Relaxed point defects in C (Fd-3m)

Each is one defect in a periodic cell, named by the atoms that it adds and removes. Nearby atoms may have rearranged, and its site needn't be the most stable one. Unless it was free, the lattice is the bulk crystal's, which may come from another functional.

One interstitial Na atom (C128Na, charge +1), loosely relaxed in r2SCAN:
129
Lattice="7.1207 -7.1207 0 7.1207 0 7.1207 0 -7.1207 7.1207" pbc="T T T"
C 6.685 -5.787 1.347
C 4.897 -3.998 1.347
C 3.119 -2.226 1.334
C 1.338 -0.445 1.335
C 7.565 -8.456 2.225
C 5.787 -6.677 2.23
C 4.004 -4.895 2.23
C 2.226 -3.117 2.225
C 6.675 -7.565 3.116
C 4.896 -5.787 3.117
C 8.444 -5.786 3.107
C 3.118 -4.008 3.116
C 6.676 -4.008 3.117
C 1.337 -2.226 3.116
C 4.896 -2.239 3.107
C 3.075 -0.487 3.074
C 7.581 -10.222 3.999
C 5.786 -8.451 4.004
C 9.331 -8.471 4.001
C 4.006 -6.675 4.006
C 7.559 -6.677 4.003
C 2.231 -4.895 4.004
C 5.783 -4.898 4.006
C 4.004 -3.122 4.004
C 6.684 -9.335 4.894
C 4.897 -7.564 4.895
C 8.443 -7.574 4.895
C 3.119 -5.787 4.895
C 6.674 -5.786 4.895
C 10.107 -5.786 4.894
C 1.349 -3.999 4.894
C 4.896 -4.009 4.895
C 8.443 -3.998 4.895
C 3.109 -2.239 4.895
C 6.685 -2.238 4.896
C 4.897 -0.576 4.898
C 7.6 -12.01 5.793
C 5.792 -10.203 5.793
C 9.346 -10.238 5.784
C 4.004 -8.451 5.786
C 7.563 -8.456 5.784
C 11.117 -8.491 5.795
C 2.23 -6.677 5.786
C 5.784 -6.675 5.784
C 9.311 -6.684 5.793
C 4.006 -4.898 5.784
C 7.559 -4.895 5.786
C 5.786 -3.122 5.786
C 6.676 -11.128 6.674
C 4.896 -9.334 6.683
C 8.456 -9.348 6.674
C 3.118 -7.566 6.673
C 6.676 -7.565 6.672
C 10.237 -7.566 6.676
C 1.349 -5.787 6.684
C 4.896 -5.787 6.672
C 8.443 -5.786 6.683
C 3.118 -4.007 6.673
C 6.676 -4.007 6.674
C 10.195 -3.964 6.716
C 4.898 -2.24 6.684
C 8.459 -2.227 6.674
C 6.721 -0.489 6.717
C 12.018 -5.79 6.804
C 7.581 -13.803 7.581
C 5.792 -12.01 7.6
C 9.347 -12.017 7.563
C 4 -10.223 7.579
C 7.564 -10.236 7.566
C 11.126 -10.238 7.563
C 2.226 -8.456 7.565
C 5.784 -8.454 7.563
C 9.344 -8.458 7.565
C 12.911 -8.471 7.581
C 4.004 -6.677 7.559
C 7.562 -6.676 7.564
C 11.118 -6.685 7.599
C 5.786 -4.895 7.558
C 9.332 -4.893 7.579
C 7.566 -3.117 7.565
C 4.895 -7.574 8.443
C 3.109 -5.787 8.442
C 6.685 -5.784 8.442
C 4.898 -3.998 8.441
C 8.457 -11.128 8.454
C 6.674 -9.346 8.455
C 10.238 -9.347 8.455
C 8.456 -7.565 8.455
C 12.018 -7.575 8.469
C 10.229 -5.787 8.469
C 8.458 -4.008 8.455
C 6.676 -2.227 8.455
C 9.331 -13.801 9.331
C 7.563 -12.017 9.347
C 11.117 -12.008 9.31
C 5.784 -10.239 9.348
C 9.344 -10.236 9.344
C 12.91 -10.222 9.33
C 3.999 -8.471 9.332
C 7.564 -8.457 9.344
C 11.125 -8.455 9.346
C 5.793 -6.684 9.309
C 9.346 -6.677 9.347
C 7.58 -4.891 9.331
C 4.896 -5.784 10.105
C 10.237 -11.127 10.235
C 8.457 -9.346 10.236
C 12.018 -9.333 10.227
C 6.675 -7.566 10.236
C 10.239 -7.565 10.237
C 8.47 -5.785 10.228
C 6.72 -3.963 10.193
C 11.023 -13.896 11.025
C 13.007 -11.913 11.02
C 9.31 -12.008 11.117
C 7.563 -10.237 11.126
C 11.117 -10.203 11.116
C 5.793 -8.492 11.118
C 9.347 -8.455 11.126
C 7.6 -6.685 11.117
Na 12.019 -12.908 12.016
C 12.017 -10.999 12.012
C 10.23 -9.334 12.015
C 8.47 -7.574 12.016
C 6.807 -5.787 12.015
C 9.331 -10.222 12.909
C 7.582 -8.472 12.911
C 13.009 -13.902 13.01
C 11.023 -11.917 13.006

One interstitial Na atom (C128Na, charge -1), loosely relaxed in r2SCAN:
129
Lattice="7.1207 -7.1207 0 7.1207 0 7.1207 0 -7.1207 7.1207" pbc="T T T"
C 4.9 -4.025 1.315
C 3.124 -2.232 1.33
C 1.356 -0.448 1.349
C 6.714 -5.781 1.37
C 7.571 -8.462 2.233
C 5.794 -6.686 2.239
C 4.012 -4.903 2.213
C 2.228 -3.119 2.223
C 6.679 -7.568 3.123
C 4.901 -5.79 3.113
C 8.438 -5.778 3.098
C 3.123 -4.013 3.106
C 6.675 -4.007 3.108
C 1.34 -2.23 3.12
C 4.901 -2.243 3.101
C 3.103 -0.466 3.092
C 7.57 -10.233 4.004
C 5.782 -8.454 4.002
C 9.342 -8.462 4.003
C 4.007 -6.676 4
C 7.563 -6.674 4.001
C 2.233 -4.898 3.999
C 5.785 -4.898 4
C 4.006 -3.124 3.998
C 6.671 -9.346 4.895
C 4.895 -7.564 4.893
C 8.455 -7.561 4.895
C 3.121 -5.787 4.892
C 6.675 -5.784 4.893
C 10.089 -5.69 4.87
C 1.347 -4.005 4.894
C 4.898 -4.009 4.891
C 8.422 -3.979 4.885
C 3.115 -2.237 4.893
C 6.682 -2.234 4.896
C 4.915 -0.558 4.899
C 7.593 -12.017 5.789
C 5.763 -10.223 5.784
C 9.347 -10.238 5.78
C 7.564 -8.455 5.778
C 11.126 -8.483 5.786
C 3.997 -8.446 5.781
C 2.231 -6.676 5.786
C 5.785 -6.675 5.781
C 9.329 -6.654 5.782
C 4.006 -4.897 5.783
C 7.555 -4.888 5.781
C 5.785 -3.122 5.786
C 6.665 -11.141 6.667
C 4.888 -9.341 6.676
C 8.457 -9.345 6.668
C 3.117 -7.565 6.675
C 6.676 -7.566 6.671
C 10.252 -7.551 6.662
C 1.353 -5.792 6.685
C 4.897 -5.787 6.673
C 8.45 -5.778 6.675
C 3.118 -4.008 6.673
C 6.675 -4.007 6.675
C 10.162 -3.932 6.67
C 4.903 -2.242 6.685
C 8.442 -2.208 6.674
C 6.76 -0.528 6.733
C 12.257 -6.019 6.94
C 9.351 -8.449 7.55
C 7.604 -13.813 7.598
C 5.824 -12.063 7.601
C 9.349 -12.018 7.564
C 3.996 -10.24 7.558
C 7.56 -10.242 7.551
C 11.126 -10.24 7.564
C 2.227 -8.457 7.568
C 5.781 -8.457 7.559
C 12.921 -8.494 7.595
C 4.005 -6.676 7.563
C 7.565 -6.672 7.559
C 11.172 -6.711 7.599
C 5.784 -4.896 7.563
C 9.346 -4.886 7.557
C 7.567 -3.118 7.569
C 8.453 -11.127 8.449
C 6.674 -9.35 8.445
C 10.238 -9.342 8.448
C 4.898 -7.571 8.447
C 8.461 -7.563 8.444
C 6.68 -5.787 8.448
C 10.257 -5.788 8.435
C 12.011 -7.604 8.489
C 3.115 -5.786 8.451
C 4.895 -4.005 8.452
C 8.462 -4.013 8.451
C 6.679 -2.244 8.469
C 9.341 -13.798 9.344
C 11.115 -12.009 9.33
C 5.781 -10.25 9.328
C 9.338 -10.229 9.328
C 12.907 -10.233 9.344
C 4.003 -8.468 9.333
C 7.565 -8.455 9.336
C 5.789 -6.681 9.329
C 9.358 -6.671 9.328
C 7.575 -4.894 9.335
C 7.575 -12.021 9.353
C 11.129 -8.465 9.352
C 10.22 -11.11 10.218
C 8.451 -9.341 10.228
C 12.009 -9.328 10.22
C 6.679 -7.569 10.234
C 10.238 -7.564 10.228
C 4.894 -5.787 10.179
C 8.472 -5.789 10.222
C 6.695 -3.993 10.217
C 11.069 -13.854 11.05
C 9.281 -11.996 11.085
C 12.956 -11.958 11.058
C 7.549 -10.23 11.12
C 11.107 -10.173 11.087
C 5.792 -8.487 11.119
C 9.339 -8.441 11.12
C 7.593 -6.683 11.12
C 11.93 -10.989 11.986
C 10.211 -9.311 12.008
C 8.465 -7.571 12.017
C 6.784 -5.803 12.023
Na 11.976 -12.882 12.254
C 10.801 -11.703 12.729
C 9.292 -10.182 12.922
C 7.587 -8.479 12.918
C 13.053 -13.937 13.091

One interstitial Na atom (C128Na, charge -3), loosely relaxed in r2SCAN:
129
Lattice="7.1207 -7.1207 0 7.1207 0 7.1207 0 -7.1207 7.1207" pbc="T T T"
C 4.909 -4.005 1.329
C 3.12 -2.254 1.307
C 6.731 -5.768 1.387
C 1.366 -0.445 1.359
C 7.568 -8.464 2.233
C 5.804 -6.675 2.242
C 4.014 -4.897 2.216
C 2.219 -3.127 2.222
C 3.087 -0.512 3.023
C 6.684 -7.566 3.126
C 4.905 -5.785 3.115
C 8.464 -5.775 3.115
C 3.119 -4.018 3.108
C 6.682 -4.001 3.109
C 4.916 -2.28 3.059
C 1.325 -2.24 3.121
C 7.557 -10.248 4.011
C 5.786 -8.457 4.007
C 9.334 -8.465 3.986
C 4.01 -6.672 4.002
C 7.575 -6.669 4.003
C 2.226 -4.897 4.005
C 5.789 -4.894 4.002
C 4.005 -3.133 3.986
C 4.791 -0.703 4.633
C 6.674 -9.35 4.9
C 4.897 -7.565 4.894
C 8.472 -7.545 4.887
C 3.119 -5.786 4.895
C 6.677 -5.779 4.894
C 1.346 -4.002 4.905
C 4.898 -4.007 4.885
C 8.405 -3.951 4.875
C 3.102 -2.244 4.884
C 6.677 -2.221 4.883
C 9.983 -5.524 5.004
C 11.132 -8.473 5.712
C 7.598 -12.001 5.797
C 5.769 -10.236 5.793
C 9.347 -10.238 5.771
C 4.001 -8.45 5.782
C 7.577 -8.446 5.774
C 2.232 -6.672 5.79
C 5.787 -6.672 5.78
C 9.328 -6.606 5.781
C 4.009 -4.893 5.781
C 7.547 -4.877 5.783
C 5.783 -3.108 5.775
C 10.284 -7.519 6.626
C 6.687 -11.117 6.689
C 4.891 -9.347 6.674
C 8.474 -9.332 6.662
C 3.117 -7.566 6.674
C 6.683 -7.561 6.667
C 1.362 -5.785 6.694
C 4.897 -5.785 6.672
C 8.436 -5.776 6.687
C 3.123 -4 6.672
C 6.666 -3.998 6.673
C 10.169 -3.917 6.702
C 4.905 -2.212 6.653
C 8.431 -2.198 6.672
C 6.768 -0.475 6.743
C 12.282 -5.893 6.93
C 5.788 -8.457 7.548
C 9.377 -8.425 7.532
C 7.627 -13.819 7.622
C 5.839 -12.001 7.64
C 9.362 -12.015 7.569
C 3.992 -10.236 7.564
C 7.581 -10.222 7.556
C 11.135 -10.225 7.554
C 2.223 -8.46 7.566
C 12.923 -8.466 7.573
C 4.007 -6.682 7.558
C 7.562 -6.664 7.564
C 11.196 -6.67 7.579
C 5.783 -4.894 7.565
C 9.334 -4.879 7.575
C 7.556 -3.113 7.572
C 6.685 -9.345 8.442
C 10.248 -9.329 8.439
C 4.898 -7.586 8.429
C 8.473 -7.555 8.437
C 6.681 -5.794 8.447
C 10.259 -5.779 8.441
C 8.469 -11.118 8.455
C 12.027 -7.58 8.475
C 3.119 -5.793 8.458
C 4.89 -4.01 8.459
C 8.443 -4.014 8.467
C 6.669 -2.237 8.468
C 9.346 -13.809 9.344
C 11.12 -12.033 9.347
C 5.785 -10.261 9.315
C 9.353 -10.22 9.332
C 3.986 -8.513 9.284
C 11.137 -8.456 9.346
C 7.577 -8.446 9.329
C 5.801 -6.688 9.313
C 9.356 -6.667 9.334
C 7.594 -12.016 9.369
C 12.899 -10.245 9.356
C 7.555 -4.904 9.355
C 10.225 -11.118 10.226
C 8.457 -9.333 10.226
C 12.009 -9.339 10.232
C 6.684 -7.579 10.229
C 10.242 -7.559 10.229
C 4.886 -5.862 10.178
C 8.454 -5.792 10.241
C 6.657 -4.026 10.256
C 4.077 -6.967 10.852
C 9.274 -11.963 11.109
C 12.894 -12.025 11.138
C 7.542 -10.21 11.124
C 11.113 -10.205 11.109
C 5.8 -8.533 11.073
C 9.341 -8.439 11.122
C 7.564 -6.683 11.142
C 11.944 -11.071 12.025
C 10.218 -9.319 12.014
C 8.455 -7.564 12.021
C 6.735 -5.793 12.092
Na 11.77 -13.159 12.262
C 10.832 -11.747 12.829
C 9.291 -10.175 12.923
C 7.564 -8.456 12.916
C 13.181 -13.716 13.202

One interstitial Na atom (C128Na, charge -2, atomic moments summing to 0.6 μB), loosely relaxed in r2SCAN:
129
Lattice="7.1207 -7.1207 0 7.1207 0 7.1207 0 -7.1207 7.1207" pbc="T T T"
C 4.906 -4.004 1.335
C 3.118 -2.249 1.31
C 6.724 -5.775 1.382
C 1.36 -0.443 1.357
C 7.566 -8.461 2.233
C 5.8 -6.675 2.24
C 4.011 -4.897 2.22
C 2.22 -3.125 2.223
C 3.076 -0.513 3.027
C 6.682 -7.565 3.125
C 4.903 -5.785 3.116
C 8.462 -5.776 3.121
C 3.118 -4.017 3.111
C 6.682 -4.001 3.112
C 4.914 -2.274 3.063
C 1.325 -2.239 3.12
C 7.56 -10.244 4.01
C 5.786 -8.454 4.008
C 9.333 -8.469 3.988
C 4.008 -6.673 4.002
C 7.572 -6.669 4.007
C 2.226 -4.899 4.005
C 5.788 -4.892 4.003
C 4.006 -3.131 3.986
C 4.784 -0.697 4.645
C 6.676 -9.345 4.9
C 4.896 -7.563 4.896
C 8.469 -7.55 4.886
C 3.12 -5.786 4.896
C 6.676 -5.779 4.895
C 1.348 -4.002 4.902
C 4.897 -4.006 4.888
C 8.41 -3.955 4.88
C 3.099 -2.25 4.885
C 6.679 -2.22 4.887
C 10.008 -5.565 5.001
C 11.121 -8.482 5.719
C 7.602 -11.999 5.796
C 5.776 -10.23 5.793
C 9.344 -10.239 5.775
C 4.001 -8.451 5.782
C 7.577 -8.447 5.776
C 2.231 -6.673 5.79
C 5.788 -6.672 5.782
C 9.327 -6.617 5.786
C 4.009 -4.894 5.782
C 7.55 -4.879 5.785
C 5.785 -3.109 5.776
C 10.281 -7.527 6.633
C 6.687 -11.122 6.687
C 4.893 -9.345 6.674
C 8.471 -9.334 6.666
C 3.118 -7.564 6.675
C 6.682 -7.563 6.669
C 1.36 -5.784 6.694
C 4.897 -5.786 6.672
C 8.434 -5.778 6.691
C 3.123 -4.001 6.673
C 6.666 -4 6.674
C 10.173 -3.918 6.708
C 4.903 -2.212 6.654
C 8.435 -2.201 6.674
C 6.759 -0.467 6.743
C 12.218 -5.86 6.897
C 9.373 -8.43 7.538
C 7.621 -13.816 7.618
C 5.828 -12.002 7.637
C 9.36 -12.014 7.569
C 3.993 -10.23 7.568
C 7.578 -10.226 7.559
C 11.134 -10.225 7.555
C 2.223 -8.456 7.566
C 5.788 -8.459 7.55
C 12.921 -8.464 7.574
C 4.007 -6.681 7.56
C 7.562 -6.667 7.564
C 11.177 -6.674 7.584
C 5.783 -4.895 7.564
C 9.33 -4.878 7.576
C 7.556 -3.113 7.57
C 6.684 -9.346 8.445
C 10.246 -9.332 8.442
C 4.898 -7.587 8.43
C 8.47 -7.558 8.441
C 6.683 -5.794 8.444
C 10.252 -5.778 8.446
C 8.468 -11.12 8.457
C 12.028 -7.58 8.475
C 3.116 -5.792 8.456
C 4.891 -4.009 8.456
C 8.444 -4.011 8.467
C 6.671 -2.234 8.466
C 9.342 -13.807 9.345
C 11.12 -12.033 9.344
C 5.785 -10.258 9.321
C 9.354 -10.224 9.336
C 3.986 -8.511 9.288
C 11.135 -8.455 9.346
C 7.576 -8.449 9.333
C 5.804 -6.691 9.307
C 9.354 -6.668 9.336
C 7.588 -12.015 9.367
C 12.899 -10.242 9.351
C 7.557 -4.902 9.351
C 10.227 -11.121 10.233
C 8.458 -9.337 10.228
C 12.012 -9.338 10.233
C 6.684 -7.577 10.229
C 10.24 -7.56 10.231
C 4.896 -5.857 10.157
C 8.455 -5.792 10.238
C 6.666 -4.015 10.244
C 4.071 -6.973 10.858
C 9.281 -11.968 11.123
C 12.912 -12.006 11.114
C 7.545 -10.212 11.127
C 11.113 -10.205 11.111
C 5.804 -8.524 11.079
C 9.343 -8.443 11.123
C 7.57 -6.684 11.14
C 11.962 -11.061 12.024
C 10.22 -9.324 12.014
C 8.458 -7.565 12.02
C 6.747 -5.79 12.085
Na 11.822 -13.112 12.19
C 10.881 -11.781 12.88
C 9.295 -10.181 12.92
C 7.566 -8.452 12.917
C 13.154 -13.733 13.166

One interstitial Na atom (C128Na, atomic moments summing to 0.6 μB), loosely relaxed in r2SCAN:
129
Lattice="7.1207 -7.1207 0 7.1207 0 7.1207 0 -7.1207 7.1207" pbc="T T T"
C 4.897 -4.019 1.324
C 3.121 -2.23 1.332
C 1.35 -0.448 1.345
C 6.71 -5.787 1.367
C 7.569 -8.46 2.232
C 5.793 -6.685 2.237
C 4.009 -4.9 2.219
C 2.228 -3.12 2.225
C 6.679 -7.568 3.123
C 4.9 -5.789 3.114
C 8.44 -5.78 3.102
C 3.122 -4.012 3.111
C 6.674 -4.007 3.109
C 1.339 -2.229 3.119
C 4.899 -2.24 3.103
C 3.094 -0.472 3.086
C 7.574 -10.231 4.004
C 5.784 -8.454 4.004
C 9.339 -8.465 4.004
C 4.006 -6.675 4.002
C 7.562 -6.675 4.004
C 2.232 -4.898 4
C 5.784 -4.897 4.002
C 4.006 -3.123 4
C 6.676 -9.343 4.896
C 4.896 -7.563 4.893
C 8.453 -7.566 4.895
C 3.12 -5.787 4.893
C 6.673 -5.785 4.893
C 10.097 -5.722 4.873
C 1.349 -4.003 4.894
C 4.897 -4.01 4.893
C 8.427 -3.984 4.887
C 3.114 -2.239 4.894
C 6.683 -2.236 4.896
C 4.911 -0.564 4.904
C 7.597 -12.015 5.79
C 5.771 -10.217 5.787
C 9.347 -10.238 5.782
C 7.565 -8.456 5.781
C 11.123 -8.488 5.791
C 4 -8.447 5.782
C 2.231 -6.677 5.786
C 5.784 -6.675 5.783
C 9.325 -6.663 5.786
C 4.005 -4.897 5.783
C 7.556 -4.891 5.782
C 5.786 -3.123 5.786
C 6.668 -11.141 6.669
C 4.89 -9.338 6.678
C 8.457 -9.346 6.671
C 3.118 -7.564 6.675
C 6.676 -7.566 6.671
C 10.251 -7.557 6.668
C 1.352 -5.791 6.685
C 4.897 -5.786 6.673
C 8.448 -5.78 6.678
C 3.117 -4.008 6.674
C 6.675 -4.008 6.675
C 10.163 -3.932 6.682
C 4.902 -2.242 6.685
C 8.446 -2.214 6.673
C 6.751 -0.519 6.728
C 12.188 -5.956 6.9
C 7.597 -13.812 7.593
C 5.817 -12.049 7.604
C 9.348 -12.018 7.565
C 3.996 -10.233 7.562
C 7.56 -10.241 7.556
C 11.126 -10.24 7.564
C 2.227 -8.456 7.567
C 5.782 -8.456 7.561
C 9.349 -8.451 7.555
C 12.919 -8.488 7.592
C 4.005 -6.676 7.562
C 7.564 -6.674 7.56
C 11.156 -6.707 7.603
C 5.785 -4.897 7.562
C 9.341 -4.887 7.562
C 7.565 -3.118 7.567
C 6.673 -9.349 8.448
C 10.237 -9.343 8.45
C 4.896 -7.572 8.447
C 8.459 -7.563 8.448
C 3.113 -5.786 8.448
C 6.683 -5.786 8.447
C 10.25 -5.786 8.445
C 4.896 -4.003 8.448
C 8.454 -11.126 8.45
C 12.017 -7.6 8.488
C 8.461 -4.01 8.452
C 6.679 -2.239 8.465
C 9.339 -13.798 9.34
C 11.116 -12.007 9.324
C 5.78 -10.246 9.333
C 9.339 -10.23 9.333
C 12.907 -10.23 9.34
C 4.002 -8.469 9.334
C 7.564 -8.455 9.338
C 11.129 -8.462 9.35
C 5.79 -6.682 9.323
C 9.355 -6.672 9.333
C 7.578 -4.893 9.333
C 7.571 -12.02 9.351
C 10.224 -11.114 10.223
C 8.452 -9.342 10.23
C 12.011 -9.329 10.223
C 6.677 -7.567 10.235
C 10.238 -7.563 10.23
C 4.896 -5.784 10.158
C 8.472 -5.789 10.223
C 6.703 -3.983 10.208
C 11.054 -13.858 11.041
C 12.967 -11.943 11.041
C 9.286 -11.999 11.093
C 7.553 -10.232 11.12
C 11.108 -10.178 11.092
C 5.793 -8.488 11.118
C 9.341 -8.445 11.12
C 7.596 -6.684 11.118
C 11.955 -10.989 11.993
C 10.216 -9.317 12.009
C 8.467 -7.572 12.016
C 6.794 -5.8 12.023
Na 11.998 -12.89 12.179
C 10.864 -11.759 12.811
C 9.297 -10.188 12.914
C 7.585 -8.477 12.918
C 13.042 -13.935 13.057
